Relaxed structures from a DFT study of interstitial H in amorphous In-Ga-Zn oxide (In:Ga:Zn = 2:3:1)

They can include metastable forms and reference structures, such as a clean host or a free molecule. Learned potentials proposed many of the starting structures, and made any amorphous part.

A periodic cell (Ga36HIn24O102Zn12, charge -1), relaxed in HSE06:
175
Lattice="12.9819 0 0 0 12.9819 0 0 0 12.9819" pbc="T T T"
In 10.592 0.18 0.005
O 10.431 10.748 0.046
O 8.509 12.82 0.005
O 12.57 12.735 0.063
O 0.357 9.559 0.154
Ga 8.63 4.703 0.265
Ga 2.863 3.227 0.528
O 2.269 12.075 0.555
O 3.622 9.047 0.734
O 7.081 3.796 0.768
O 7.033 10.861 0.877
Ga 0.359 6.104 1.04
In 1.103 0.795 1.08
O 12.833 2.512 1.078
O 1.776 4.66 1.132
O 6.592 7.928 1.078
Ga 8.821 10.579 1.057
O 11.752 7.242 1.194
O 10.057 4.215 1.306
Ga 3.255 5.791 1.324
In 11.429 9.258 1.251
In 6.777 12.917 1.304
O 4.299 4.162 1.381
In 3.88 11.055 1.447
O 9.301 8.826 1.457
Zn 1.741 9.053 1.47
Ga 4.977 8.307 1.816
O 2.813 1.871 1.901
O 1.664 7.185 1.873
O 10.354 1.096 1.963
Ga 5.889 3.908 2.195
O 4.888 12.674 2.192
Ga 7.98 7.858 2.304
Ga 9.876 2.808 2.466
O 12.545 5.235 2.548
O 4.284 6.78 2.501
Ga 12.82 3.44 2.615
O 8.496 6.12 2.605
In 10.627 6.176 2.584
O 9.676 11.187 2.652
Ga 4.212 1.235 2.906
O 5.022 9.8 2.887
O 12.564 9.964 2.934
O 7.958 0.359 3.039
O 2.448 10.33 3.002
O 0.866 0.006 3.085
O 5.754 2.249 3.083
Ga 9.761 12.897 3.239
O 8.345 3.119 3.478
Ga 0.896 11.188 3.466
O 6.171 5.018 3.603
O 11.264 3.089 3.69
Zn 1.595 7.118 3.801
O 10.758 7.918 3.93
O 7.887 8.798 3.887
O 0.979 2.909 3.975
Ga 7.207 1.63 4.144
Ga 7.993 4.891 4.109
Zn 9.388 9.967 4.146
Ga 1.565 1.205 4.327
O 2.435 5.468 4.321
Ga 3.979 9.787 4.388
In 4.448 6.168 4.482
Ga 12.095 9.055 4.544
O 3.403 1.081 4.567
O 9.854 5.389 4.622
O 3.301 8.106 4.782
O 10.589 0.097 4.886
O 6.057 0.216 4.903
O 0.484 8.01 5.11
Ga 11.107 4.168 5.184
Ga 1.331 4.32 5.156
O 0.632 10.989 5.289
O 6.078 7.248 5.404
O 10.889 10.184 5.427
Zn 9.957 7.16 5.531
O 5.692 10.064 5.543
Ga 7.125 8.755 5.579
O 12.659 4.988 5.724
O 8.212 10.763 5.836
Ga 6.666 11.717 5.778
Zn 12.024 12.007 5.766
O 0.918 0.506 5.899
O 7.918 1.845 5.902
O 7.484 4.643 5.972
O 3.177 10.623 5.969
In 4.727 0.961 6.329
In 9.857 1.303 6.407
O 4.6 5.244 6.38
In 2.072 8.533 6.411
Ga 1.897 11.948 6.456
O 10.445 3.271 6.629
O 2.053 3.461 6.581
Ga 6.322 5.908 6.612
O 8.508 7.953 6.608
Ga 7.308 3.137 7.116
In 9.805 10.804 7.211
O 10.903 7.186 7.276
O 3.072 0.358 7.383
O 1.793 6.459 7.363
O 5.797 12.207 7.361
O 5.571 2.468 7.464
In 4.722 10.238 7.511
In 1.361 1.828 7.625
In 12.699 6.286 7.558
O 12.27 1.601 7.719
In 3.156 4.891 7.761
O 11.79 11.373 7.757
O 9.612 12.822 7.787
O 3.677 8.464 7.981
O 0.785 8.895 8.007
Ga 11.434 3.176 8.233
Ga 9.403 7.698 8.247
O 1.474 11.631 8.233
O 6.535 6.267 8.333
O 6.374 9.205 8.299
O 8.066 3.567 8.681
O 12.373 4.605 8.743
Ga 0.13 10.462 8.68
O 9.463 9.521 8.87
In 11.269 0.176 9.145
O 2.988 3.377 9.102
In 2.155 7.633 9.216
O 4.09 11.237 9.225
O 10.383 2.168 9.32
Zn 4.771 2.582 9.275
In 5.354 7.649 9.326
Zn 5.682 12.519 9.315
Ga 2.728 12.728 9.253
O 1.63 1.247 9.6
Zn 7.546 9.864 9.591
O 3.71 6.178 9.658
O 9.09 6.624 9.706
O 0.255 6.85 9.717
In 7.443 5.143 9.837
O 4.392 0.786 10.083
H 12.528 12.867 10.304
O 6.982 11.623 10.404
O 5.668 3.869 10.525
O 12.584 10.202 10.466
O 7.795 1.459 10.746
Ga 9.3 2.582 10.675
Ga 2.064 2.756 10.703
Ga 12.831 5.252 10.662
O 9.909 12.093 10.654
Ga 3.643 10.407 10.836
O 2.278 8.919 10.917
O 2.352 11.835 10.917
O 6.166 6.451 11.004
O 4.99 9.05 10.956
In 10.15 10.013 11.002
O 0.456 3.576 11.116
Ga 8.245 12.724 11.137
Ga 4.413 5.222 11.195
Ga 10.093 6.539 11.318
O 11.139 5.048 11.389
In 0.087 8.243 11.431
O 10.96 8.161 11.409
O 8.021 9.301 11.427
O 8.381 3.981 11.476
O 3.325 3.791 11.749
In 6.557 2.689 11.987
Zn 6.372 10.38 12.041
In 0.675 11.366 12.018
In 3.793 0.267 12.141
O 10.452 2.024 12.052
Zn 3.666 8.039 12.052
O 0.541 6.359 12.2
Zn 7.258 7.572 12.201
O 4.611 11.3 12.298
O 2.253 1.677 12.364
Zn 11.982 3.131 12.36
O 3.907 6.311 12.64
O 8.798 6.415 12.636
O 5.616 1.138 12.931

A periodic cell (Ga36HIn24O102Zn12, charge -1), relaxed in r2SCAN:
175
Lattice="12.9819 0 0 0 12.9819 0 0 0 12.9819" pbc="T T T"
O 8.49 12.841 0.023
O 10.448 10.757 0.051
O 12.566 12.751 0.07
O 0.377 9.536 0.173
Ga 8.622 4.736 0.308
Ga 2.863 3.217 0.544
O 2.264 12.088 0.575
O 3.6 9.033 0.75
O 7.078 3.819 0.809
O 7.043 10.857 0.908
Ga 0.358 6.087 0.968
In 1.075 0.815 1.106
O 12.802 2.563 1.099
O 1.737 4.634 1.149
O 11.738 7.173 1.137
O 6.595 7.937 1.072
Ga 8.838 10.585 1.065
In 11.435 9.222 1.235
O 10.094 4.253 1.323
In 6.779 12.926 1.343
O 4.273 4.171 1.413
Ga 3.219 5.803 1.353
O 9.309 8.819 1.448
In 3.885 11.048 1.452
Zn 1.737 9.027 1.558
Ga 4.977 8.306 1.82
O 2.804 1.87 1.93
O 1.643 7.144 1.868
O 10.372 1.109 1.968
Ga 5.87 3.926 2.228
O 4.885 12.669 2.226
Ga 7.981 7.865 2.305
Ga 9.901 2.818 2.472
O 4.303 6.769 2.496
Ga 12.866 3.495 2.638
O 8.465 6.107 2.585
In 10.61 6.162 2.583
O 9.719 11.192 2.65
O 12.648 5.336 2.687
Ga 4.215 1.238 2.933
O 5.067 9.808 2.883
O 12.615 9.915 2.916
O 2.479 10.331 3.02
O 7.98 0.348 3.084
O 5.772 2.243 3.081
O 0.842 12.972 3.104
Ga 9.793 12.904 3.251
O 8.37 3.123 3.501
Ga 0.915 11.169 3.477
O 11.283 3.152 3.689
O 6.155 5.011 3.652
Zn 1.072 6.728 3.706
O 10.78 7.907 3.895
O 7.916 8.802 3.897
O 0.981 2.888 4.006
Ga 7.98 4.894 4.131
Ga 7.229 1.641 4.172
Zn 9.369 10.034 4.172
Ga 1.559 1.179 4.346
O 2.378 5.464 4.332
Ga 4.037 9.825 4.397
In 4.378 6.228 4.498
Ga 12.103 9.056 4.542
O 3.396 1.083 4.594
O 9.836 5.423 4.633
O 3.429 8.155 4.846
O 10.66 0.105 4.882
O 6.045 0.251 4.91
O 0.43 7.906 5.092
Ga 11.095 4.202 5.203
Ga 1.352 4.27 5.212
O 0.658 10.912 5.302
O 6.122 7.202 5.397
O 10.908 10.183 5.42
Zn 9.95 7.217 5.512
Ga 7.115 8.728 5.573
O 5.763 10.088 5.554
O 12.673 4.988 5.731
O 8.294 10.904 5.781
Ga 6.707 11.769 5.791
Zn 12.078 12.008 5.771
O 0.902 0.452 5.912
O 7.957 1.816 5.939
O 7.508 4.607 6.011
O 3.25 10.691 5.953
In 2.071 8.466 6.333
In 4.733 0.99 6.362
In 9.93 1.299 6.419
O 4.57 5.228 6.365
Ga 1.928 11.925 6.464
O 2.098 3.412 6.606
Ga 6.299 5.85 6.607
O 8.542 8.053 6.609
O 10.421 3.315 6.651
Ga 7.374 3.109 7.17
In 9.822 10.824 7.215
O 1.816 6.441 7.344
O 10.881 7.184 7.267
O 3.072 0.373 7.413
O 5.824 12.234 7.381
O 5.611 2.487 7.517
In 12.707 6.329 7.535
In 4.743 10.25 7.51
O 12.24 1.602 7.675
In 1.351 1.802 7.655
In 3.172 4.872 7.804
O 11.816 11.386 7.752
O 9.622 12.842 7.834
O 0.778 8.873 7.94
O 3.7 8.464 7.981
Ga 11.442 3.197 8.235
O 1.509 11.598 8.244
O 6.536 6.247 8.326
Ga 9.403 7.724 8.258
O 6.405 9.207 8.299
O 8.135 3.553 8.748
O 12.422 4.61 8.724
Ga 0.146 10.441 8.659
O 9.485 9.546 8.896
O 2.976 3.332 9.126
In 11.285 0.182 9.177
In 2.163 7.641 9.191
O 4.119 11.243 9.239
Zn 4.78 2.576 9.312
In 5.358 7.652 9.322
Zn 5.699 12.54 9.331
Ga 2.743 12.723 9.273
O 10.444 2.191 9.37
O 1.596 1.214 9.636
Zn 7.55 9.868 9.611
O 3.706 6.158 9.661
O 9.089 6.656 9.726
O 0.24 6.872 9.687
In 7.446 5.161 9.863
O 4.389 0.788 10.107
H 12.555 12.867 10.324
O 6.988 11.625 10.419
O 5.667 3.884 10.532
O 12.588 10.202 10.452
Ga 9.264 2.621 10.642
Ga 12.834 5.246 10.622
O 7.766 1.476 10.733
Ga 2.045 2.739 10.726
O 9.925 12.145 10.704
Ga 3.664 10.406 10.847
O 2.28 8.923 10.907
O 2.369 11.83 10.935
O 6.16 6.468 11.021
O 4.998 9.044 10.976
In 10.173 10.035 11.003
O 0.433 3.565 11.122
Ga 4.405 5.223 11.215
Ga 8.232 12.749 11.152
Ga 10.102 6.557 11.341
O 11.144 5.056 11.381
In 0.111 8.25 11.418
O 8.031 9.312 11.444
O 8.366 4.007 11.512
O 10.975 8.175 11.454
O 3.323 3.781 11.766
In 6.553 2.705 12.02
In 0.686 11.363 12.044
O 10.393 2.071 12.079
O 0.588 6.341 12.145
Zn 3.653 8.038 12.062
Zn 6.389 10.379 12.07
In 3.785 0.268 12.174
Zn 7.259 7.592 12.204
O 4.632 11.296 12.32
O 2.225 1.678 12.386
Zn 11.934 3.165 12.363
O 3.877 6.308 12.656
O 8.803 6.441 12.657
In 10.581 0.196 12.967
O 5.599 1.155 12.968

A periodic cell (Ga36HIn24O102Zn12, charge -1), relaxed in HSE06:
175
Lattice="12.9819 0 0 0 12.9819 0 0 0 12.9819" pbc="T T T"
In 10.601 0.186 0.018
O 8.521 12.822 0.029
O 10.454 10.747 0.058
O 12.583 12.755 0.057
O 0.372 9.538 0.166
Ga 8.628 4.736 0.292
Ga 2.864 3.225 0.547
O 2.271 12.083 0.566
O 7.079 3.823 0.792
O 3.618 9.043 0.755
O 7.052 10.869 0.899
Ga 0.358 6.102 0.973
In 1.102 0.803 1.1
O 12.842 2.55 1.115
O 1.749 4.652 1.136
O 6.597 7.944 1.092
Ga 8.844 10.595 1.072
O 11.738 7.189 1.163
In 11.439 9.227 1.243
O 10.075 4.26 1.333
Ga 3.233 5.806 1.335
In 6.783 12.922 1.329
O 4.275 4.173 1.413
O 9.317 8.836 1.465
Zn 1.746 9.028 1.539
In 3.881 11.055 1.453
Ga 4.98 8.313 1.836
O 2.809 1.873 1.926
O 1.641 7.152 1.866
O 10.37 1.119 1.977
Ga 5.875 3.924 2.215
O 4.885 12.678 2.2
Ga 7.993 7.876 2.314
Ga 9.893 2.828 2.477
O 4.284 6.781 2.502
Ga 12.866 3.49 2.646
O 8.481 6.127 2.607
In 10.614 6.162 2.591
O 12.643 5.327 2.668
O 9.699 11.21 2.658
Ga 4.218 1.238 2.927
O 5.045 9.815 2.898
O 12.586 9.939 2.922
O 2.466 10.331 3.007
O 7.972 0.366 3.059
O 5.765 2.249 3.081
O 0.863 12.973 3.096
Ga 9.781 12.919 3.254
O 8.361 3.124 3.495
Ga 0.909 11.17 3.474
O 6.154 5.018 3.628
O 11.282 3.159 3.683
Zn 1.076 6.73 3.7
O 10.791 7.879 3.912
O 7.917 8.81 3.905
O 0.981 2.893 4.016
Ga 7.971 4.893 4.123
Ga 7.215 1.636 4.161
Zn 9.341 10.076 4.198
Ga 1.567 1.182 4.339
O 2.362 5.469 4.362
Ga 4.009 9.826 4.401
In 4.364 6.223 4.493
Ga 12.088 9.054 4.535
O 3.402 1.09 4.585
O 9.827 5.404 4.645
O 10.649 0.116 4.881
O 6.05 0.236 4.913
O 3.428 8.158 4.87
O 0.443 7.936 5.068
Ga 11.086 4.19 5.207
Ga 1.335 4.27 5.23
O 0.665 10.94 5.296
O 6.106 7.175 5.386
O 10.905 10.176 5.427
Zn 9.949 7.198 5.521
Ga 7.099 8.688 5.561
O 5.786 10.066 5.574
O 12.655 4.987 5.741
O 8.326 10.97 5.785
Ga 6.703 11.751 5.797
Zn 12.07 12.002 5.773
O 0.917 0.466 5.907
O 7.944 1.822 5.921
O 3.277 10.726 5.938
O 7.471 4.601 5.99
In 2.059 8.419 6.344
In 4.732 0.962 6.351
In 9.89 1.284 6.411
O 4.541 5.233 6.363
Ga 1.932 11.929 6.457
O 10.439 3.271 6.643
O 2.055 3.428 6.644
Ga 6.272 5.835 6.608
O 8.528 8.043 6.606
Ga 7.342 3.107 7.146
In 9.83 10.827 7.225
O 10.883 7.188 7.278
O 3.077 0.374 7.407
O 1.787 6.435 7.362
O 5.817 12.215 7.377
O 5.594 2.462 7.491
In 4.735 10.232 7.507
In 1.349 1.783 7.647
In 12.685 6.302 7.564
O 12.258 1.599 7.713
In 3.156 4.88 7.806
O 11.816 11.376 7.754
O 9.642 12.843 7.832
O 0.802 8.888 7.948
O 3.688 8.456 7.977
Ga 11.433 3.179 8.241
O 1.504 11.618 8.235
O 6.5 6.232 8.323
Ga 9.398 7.728 8.252
O 6.379 9.201 8.326
O 8.094 3.562 8.711
O 12.381 4.608 8.74
Ga 0.157 10.45 8.661
O 9.471 9.547 8.884
O 3.014 3.371 9.145
In 11.284 0.185 9.172
In 2.159 7.651 9.198
O 4.108 11.232 9.23
Zn 4.792 2.572 9.3
In 5.351 7.645 9.328
Zn 5.694 12.516 9.326
Ga 2.746 12.724 9.269
O 10.428 2.189 9.377
O 1.633 1.237 9.625
Zn 7.545 9.873 9.612
O 3.7 6.175 9.666
O 9.073 6.653 9.708
O 0.249 6.867 9.692
In 7.441 5.148 9.843
O 4.4 0.778 10.103
H 12.551 12.869 10.312
O 6.996 11.635 10.426
O 5.674 3.874 10.546
O 12.616 10.203 10.454
Ga 12.822 5.253 10.634
Ga 9.313 2.608 10.704
Ga 2.071 2.752 10.721
O 9.925 12.112 10.69
O 7.813 1.478 10.776
Ga 3.661 10.406 10.842
O 2.285 8.918 10.91
O 2.368 11.829 10.93
O 6.165 6.459 11.007
O 4.997 9.047 10.974
In 10.149 10.026 11.016
O 0.458 3.582 11.117
Ga 4.406 5.221 11.206
Ga 8.254 12.74 11.16
Ga 10.089 6.558 11.318
O 11.135 5.068 11.373
O 10.969 8.176 11.414
In 0.099 8.257 11.412
O 8.028 9.312 11.444
O 8.385 4.003 11.503
O 3.33 3.788 11.774
In 6.569 2.703 12.014
In 0.694 11.358 12.041
O 10.452 2.049 12.098
Zn 3.664 8.045 12.066
Zn 6.385 10.39 12.068
In 3.801 0.268 12.159
O 0.557 6.359 12.152
Zn 7.251 7.583 12.21
O 4.621 11.299 12.316
O 2.253 1.677 12.383
Zn 12.011 3.116 12.364
O 3.891 6.31 12.648
O 8.801 6.439 12.644
O 5.626 1.143 12.946
